Relaxed structures: Hg0.25Mg0.75Se0.6875Te0.3125/In0.1875Al0.8125As0.375Sb0.625 on GaSb(110)

Each layer is strained to the substrate's lattice, and an alloy is one quasirandom cell.

Bulk Hg0.25Mg0.75Se0.6875Te0.3125, strained in its (110) plane (4 Hg, 12 Mg, 11 Se and 5 Te atoms), relaxed in r2SCAN+rVV10:
32
Lattice="8.6394 0 0 0 12.218 0 0 0 8.7112" pbc="T T T"
Mg 4.318 0.204 0.937
Hg 8.599 0.171 1.102
Se 6.5 4.447 1.089
Se 2.114 4.46 1.072
Hg 4.296 6.011 1.131
Hg 8.626 6.089 1.084
Te 6.415 10.651 1.122
Te 2.183 10.698 1.184
Te 4.325 1.626 3.29
Mg 6.62 3.148 3.312
Mg 2.068 3.188 3.292
Se 4.275 7.561 3.349
Mg 6.45 8.963 3.323
Se 0.035 1.659 3.36
Se 8.63 7.569 3.352
Mg 2.131 9.027 3.427
Mg 4.317 5.903 5.306
Mg 0.111 0.143 5.444
Mg 0 6.037 5.441
Te 6.516 10.73 5.442
Se 2.122 10.753 5.363
Mg 4.206 0.025 5.546
Se 2.121 4.578 5.452
Se 6.515 4.574 5.451
Se 8.629 1.66 7.545
Se 0.027 7.52 7.541
Te 4.39 7.538 7.528
Se 4.284 1.655 7.551
Mg 2.128 3.096 7.58
Mg 6.461 3.088 7.577
Mg 6.681 9.08 7.616
Hg 2.14 9.2 7.569

Bulk In0.1875Al0.8125As0.375Sb0.625, strained in its (110) plane (13 Al, 6 As, 3 In and 10 Sb atoms), relaxed in r2SCAN+rVV10:
32
Lattice="8.6394 0 0 0 12.218 0 0 0 8.4935" pbc="T T T"
Al 4.31 6.089 1.038
Sb 6.509 10.847 1.01
Al 0.012 0.168 1.063
Sb 2.12 4.535 1.082
Sb 6.528 4.559 1.096
Sb 2.111 10.763 1.096
Al 4.295 0.081 1.174
Al 0.022 6.185 1.172
As 4.318 1.558 3.142
Sb 4.227 7.693 3.143
As 0.002 1.46 3.206
Al 2.133 2.85 3.167
Al 6.509 2.853 3.167
As 0.1 7.605 3.208
In 6.605 9.177 3.246
Al 2.016 9.189 3.27
Al 0.021 6.145 5.202
In 4.3 12.134 5.237
Al 0.008 0.005 5.307
Sb 2.037 4.434 5.28
Sb 6.613 4.455 5.271
In 4.315 6.008 5.335
As 2.02 10.687 5.273
As 6.608 10.769 5.355
Al 2.119 9.298 7.341
Al 6.524 9.305 7.341
As 0.011 1.459 7.41
Al 2.002 2.95 7.444
Al 6.642 2.958 7.446
Sb 0.001 7.671 7.414
Sb 4.312 1.591 7.491
Sb 4.325 7.79 7.469

A superlattice of the two layers (26 Al, 12 As, 8 Hg, 6 In, 24 Mg, 20 Sb, 22 Se and 10 Te atoms), relaxed in r2SCAN:
128
Lattice="8.6394 0 0 0 12.218 0 0 0 34.4094" pbc="T T T"
Hg 0.002 0.228 0.905
Hg 4.31 6.177 0.9
Hg 8.637 6.222 0.883
Se 2.109 4.438 1.085
Se 6.526 4.424 1.09
Te 2.111 10.514 1.163
Te 6.53 10.512 1.181
Mg 4.32 12.153 1.197
Se 0.018 1.503 3.339
Mg 2.028 3.049 3.278
Mg 6.618 3.018 3.289
Mg 6.488 8.707 3.342
Te 4.308 1.517 3.421
Se 0.029 7.367 3.411
Se 4.284 7.386 3.387
Mg 2.142 8.838 3.452
Mg 4.315 5.716 5.315
Se 2.126 10.615 5.349
Te 6.515 10.569 5.397
Mg 0.1 12.215 5.43
Se 2.117 4.403 5.471
Se 6.526 4.406 5.463
Mg 0.007 5.875 5.5
Mg 4.215 12.084 5.632
Te 4.387 7.38 7.523
Se 0.013 1.485 7.559
Se 4.306 1.49 7.64
Mg 2.146 2.933 7.603
Mg 6.494 2.914 7.586
Se 0.023 7.378 7.587
Mg 6.669 8.935 7.584
Hg 2.145 9.063 7.556
Hg 8.608 0.003 9.843
Mg 4.325 0.058 9.752
Se 2.12 4.302 9.794
Se 6.51 4.294 9.795
Hg 4.301 5.866 9.844
Hg 8.638 5.944 9.845
Te 6.415 10.489 9.823
Te 2.197 10.537 9.913
Mg 2.034 3.019 11.994
Mg 6.605 3.012 12.009
Mg 6.475 8.777 12.002
Se 0.006 1.495 12.126
Te 4.313 1.482 12.109
Se 0.015 7.411 12.132
Se 4.289 7.406 12.071
Mg 2.15 8.877 12.161
Mg 4.31 5.773 14.036
Se 2.104 4.452 14.125
Se 6.523 4.454 14.136
Te 6.522 10.529 14.127
Se 2.118 10.566 14.112
Mg 0.109 12.15 14.176
Mg 8.637 5.943 14.274
Mg 4.209 12.012 14.309
Mg 6.481 2.948 16.229
Mg 2.148 2.968 16.225
Se 0.015 1.47 16.338
Se 4.291 1.455 16.35
Te 4.325 7.446 16.26
Se 0.036 7.446 16.427
Mg 6.631 8.996 16.395
Hg 2.169 9.298 16.564
Sb 6.489 10.942 18.366
Al 4.339 0.246 18.514
Al 8.59 0.276 18.525
Sb 2.114 4.591 18.466
Sb 6.523 4.624 18.471
Al 4.299 6.071 18.523
Al 0.023 6.219 18.554
Sb 2.117 10.992 18.656
As 4.32 1.713 20.493
As 0.082 7.747 20.542
Sb 4.231 7.854 20.487
As 8.628 1.599 20.636
Al 2.118 2.989 20.571
Al 6.512 3.008 20.577
Al 2.009 9.313 20.731
In 6.601 9.36 20.658
In 4.298 0.062 22.6
Al 0.015 6.293 22.555
Al 0.001 0.142 22.726
Sb 2.029 4.576 22.688
Sb 6.608 4.603 22.686
In 4.307 6.158 22.685
As 2.016 10.826 22.716
As 6.602 10.911 22.79
As 0.007 1.615 24.818
Sb 8.636 7.81 24.781
Sb 4.319 7.92 24.846
Al 2.117 9.434 24.772
Al 6.516 9.439 24.763
Sb 4.307 1.736 24.869
Al 2 3.106 24.865
Al 6.634 3.11 24.866
Al 4.307 6.235 26.915
Sb 6.509 10.987 26.926
Al 0.008 0.317 26.952
Sb 2.117 4.68 27.013
Sb 6.523 4.703 27.024
Al 0.018 6.33 27.03
Sb 2.107 10.911 27.009
Al 4.293 0.226 27.052
As 4.315 1.709 29.016
Sb 4.221 7.851 29.015
As 8.637 1.608 29.087
Al 2.13 2.994 29.107
Al 6.504 2.996 29.104
As 0.097 7.751 29.063
Al 2.01 9.343 29.184
In 6.602 9.333 29.18
Al 0.022 6.232 31.004
In 4.294 0.128 31.147
In 4.308 6.099 31.147
Al 0.006 0.178 31.186
Sb 6.608 4.569 31.244
As 2.023 10.862 31.185
Sb 2.036 4.538 31.265
As 6.597 10.952 31.29
Sb 8.632 7.824 33.119
As 0.005 1.698 33.215
Sb 4.326 7.923 33.236
Al 2.119 9.391 33.188
Al 6.519 9.415 33.212
Sb 4.318 1.672 33.47
Al 2.06 3.08 33.481
Al 6.582 3.09 33.461
